Relaxed surfaces of Sr3CaO4 (Pm-3m)

Miller indices refer to the conventional cell with roughly a = 5.1 Å. A slab's termination, or an adsorbate's site, needn't be the most stable one. Unless it was free, the lattice is the bulk crystal's, which may come from another functional.

A (100) slab (3 Ca, 12 O and 9 Sr atoms), relaxed in r2SCAN+rVV10 with the first 8 atoms held:
24
Lattice="5.0642 0 0 0 5.0642 0 0 0 28.0606" pbc="T T F"
Ca 0 0 12.764
O 2.532 0 12.764
O 0 2.532 12.764
Sr 2.532 2.532 12.764
O 0 0 15.296
Sr 2.532 0 15.296
Sr 0 2.532 15.296
O 2.532 2.532 15.296
Sr 2.532 2.532 7.622
O 2.532 0 7.766
O 0 2.532 7.766
Ca 0 0 7.858
O 0 0 10.244
Sr 2.532 0 10.232
Sr 0 2.532 10.232
O 2.532 2.532 10.185
Ca 0 0 17.825
Sr 2.532 2.532 17.831
O 2.532 0 17.852
O 0 2.532 17.852
O 0 0 20.132
Sr 2.532 0 20.332
Sr 0 2.532 20.332
O 2.532 2.532 20.351

A (110) slab (3 Ca, 12 O and 9 Sr atoms), relaxed in r2SCAN+rVV10:
24
Lattice="5.0642 0 0 0 7.1619 0 0 0 26.1429" pbc="T T F"
Sr 2.532 5.222 7.831
O 0 5.188 8.01
O 2.532 7.015 9.447
Sr 0 7.134 9.436
O 2.532 3.691 9.609
Ca 0 3.755 9.691
O 0 1.817 11.215
Sr 2.532 1.789 11.161
O 0 5.466 11.335
Sr 2.532 5.426 11.352
Ca 0 0.057 13.071
O 2.532 0.087 13.071
Sr 0 3.558 13.071
O 2.532 3.558 13.071
Sr 2.532 5.426 14.791
O 0 5.466 14.808
O 0 1.817 14.928
Sr 2.532 1.789 14.982
O 2.532 3.691 16.534
Ca 0 3.755 16.452
O 2.532 7.015 16.696
Sr 0 7.134 16.707
O 0 5.188 18.133
Sr 2.532 5.222 18.312

A (310) slab (7 Ca, 28 O and 21 Sr atoms), relaxed in r2SCAN+rVV10 with the first 20 atoms held:
56
Lattice="5.0642 0 0 0 16.0145 0 0 0 26.6102" pbc="T T F"
Ca 0 1.601 11.704
O 2.532 1.601 11.704
Sr 0 9.609 11.704
O 2.532 9.609 11.704
O 0 7.207 12.504
Sr 2.532 7.207 12.504
O 0 15.214 12.504
Sr 2.532 15.214 12.504
Sr 0 4.804 13.305
O 2.532 4.804 13.305
Ca 0 12.812 13.305
O 2.532 12.812 13.305
O 0 2.402 14.106
Sr 2.532 2.402 14.106
O 0 10.409 14.106
Sr 2.532 10.409 14.106
Sr 0 0 14.907
O 2.532 0 14.907
Ca 0 8.007 14.907
O 2.532 8.007 14.907
Sr 2.532 13.229 7.664
O 0 13.143 7.845
O 2.532 3.023 8.528
Sr 0 3.094 8.494
O 2.532 11.111 8.629
Ca 0 11.114 8.729
Sr 2.532 8.736 9.24
Sr 2.532 0.825 9.372
O 0 8.761 9.384
O 0 0.933 9.53
O 2.532 14.36 9.871
Sr 0 14.417 9.961
O 2.532 6.5 10.187
Ca 0 6.54 10.263
O 0 4.143 10.724
Sr 2.532 4.097 10.744
Sr 2.532 12.009 10.95
O 0 12.028 10.992
Sr 2.532 5.603 15.677
O 0 5.67 15.685
Sr 2.532 13.535 15.851
O 0 13.607 15.877
Sr 0 11.127 16.492
O 2.532 11.101 16.458
Ca 0 3.178 16.623
O 2.532 3.234 16.62
O 0 8.751 17.087
O 0 0.769 17.232
Sr 2.532 0.819 17.283
Sr 2.532 8.789 17.266
Ca 0 14.673 17.948
O 2.532 14.606 18.026
O 2.532 6.404 18.097
Sr 0 6.456 18.053
O 0 4.13 18.659
Sr 2.532 4.171 18.872

A (210) slab (5 Ca, 20 O and 15 Sr atoms), relaxed in r2SCAN+rVV10 with the first 16 atoms held:
40
Lattice="5.0642 0 0 0 11.324 0 0 0 25.5916" pbc="T T F"
O 0 0 11.097
Sr 2.532 0 11.097
Sr 0 5.662 11.097
O 2.532 5.662 11.097
O 0 3.397 12.23
Sr 2.532 3.397 12.23
Ca 0 9.059 12.23
O 2.532 9.059 12.23
Sr 0 1.132 13.362
O 2.532 1.132 13.362
O 0 6.794 13.362
Sr 2.532 6.794 13.362
Ca 0 4.53 14.494
O 2.532 4.53 14.494
O 0 10.192 14.494
Sr 2.532 10.192 14.494
Sr 2.532 1.062 7.739
O 2.532 6.644 7.816
O 0 1.126 7.937
Ca 0 6.578 7.9
O 2.532 10.32 8.849
Sr 2.532 4.535 8.857
O 0 4.598 8.899
Sr 0 10.259 8.85
O 0 7.904 9.828
Sr 2.532 7.98 9.827
Ca 0 2.307 9.86
O 2.532 2.255 9.865
O 0 2.249 15.765
Sr 2.532 2.251 15.764
Sr 0 7.914 15.772
O 2.532 7.988 15.836
O 0 5.502 16.558
Ca 0 11.271 16.566
Sr 2.532 5.628 16.696
O 2.532 11.291 16.657
O 0 9.4 17.74
O 2.532 3.571 17.844
Sr 0 3.521 17.883
Sr 2.532 9.356 17.919

A (310) slab (7 Ca, 28 O and 21 Sr atoms), relaxed in r2SCAN+rVV10 with the first 24 atoms held:
56
Lattice="5.0642 0 0 0 16.0145 0 0 0 25.8095" pbc="T T F"
O 0 7.207 10.903
Sr 2.532 7.207 10.903
O 0 15.214 10.903
Sr 2.532 15.214 10.903
Sr 0 4.804 11.704
O 2.532 4.804 11.704
Ca 0 12.812 11.704
O 2.532 12.812 11.704
O 0 2.402 12.504
Sr 2.532 2.402 12.504
O 0 10.409 12.504
Sr 2.532 10.409 12.504
Sr 0 0 13.305
O 2.532 0 13.305
Ca 0 8.007 13.305
O 2.532 8.007 13.305
O 0 5.605 14.106
Sr 2.532 5.605 14.106
O 0 13.612 14.106
Sr 2.532 13.612 14.106
Ca 0 3.203 14.907
O 2.532 3.203 14.907
Sr 0 11.21 14.907
O 2.532 11.21 14.907
Sr 2.532 8.469 7.629
Sr 2.532 0.657 7.724
O 0 8.385 7.796
O 0 0.689 7.92
Sr 0 14.388 8.541
O 2.532 14.417 8.499
O 2.532 6.344 8.588
Ca 0 6.336 8.675
Sr 2.532 4.028 9.304
O 0 4.049 9.381
Sr 2.532 12.069 9.357
O 0 12.109 9.541
O 2.532 9.605 9.845
Sr 0 9.624 9.94
O 2.532 1.608 9.961
Ca 0 1.662 9.968
O 0 0.69 15.887
Sr 2.532 0.754 15.86
O 0 8.832 15.91
Sr 2.532 8.788 15.873
Ca 0 14.332 16.328
O 2.532 6.353 16.437
O 2.532 14.372 16.399
Sr 0 6.347 16.49
O 0 3.918 17.092
O 0 12.094 17.239
Sr 2.532 4.032 17.27
Sr 2.532 12.161 17.377
Ca 0 9.945 17.952
O 2.532 9.881 18.038
Sr 0 1.74 18.122
O 2.532 1.801 18.083

A (100) slab (4 Ca, 16 O and 12 Sr atoms), relaxed in r2SCAN+rVV10 with the first 8 atoms held:
32
Lattice="5.0642 0 0 0 5.0642 0 0 0 33.1248" pbc="T T F"
O 0 0 15.296
Sr 2.532 0 15.296
Sr 0 2.532 15.296
O 2.532 2.532 15.296
Ca 0 0 17.828
O 2.532 0 17.828
O 0 2.532 17.828
Sr 2.532 2.532 17.828
Sr 2.532 2.532 7.623
O 2.532 0 7.769
O 0 2.532 7.769
Ca 0 0 7.86
O 0 0 10.244
Sr 2.532 0 10.235
Sr 0 2.532 10.235
O 2.532 2.532 10.182
Ca 0 0 12.777
O 2.532 0 12.773
O 0 2.532 12.773
Sr 2.532 2.532 12.754
O 0 0 20.32
Sr 2.532 0 20.356
Sr 0 2.532 20.356
O 2.532 2.532 20.367
Ca 0 0 22.884
O 2.532 0 22.912
O 0 2.532 22.912
Sr 2.532 2.532 22.89
O 0 0 25.188
Sr 2.532 0 25.391
Sr 0 2.532 25.391
O 2.532 2.532 25.412
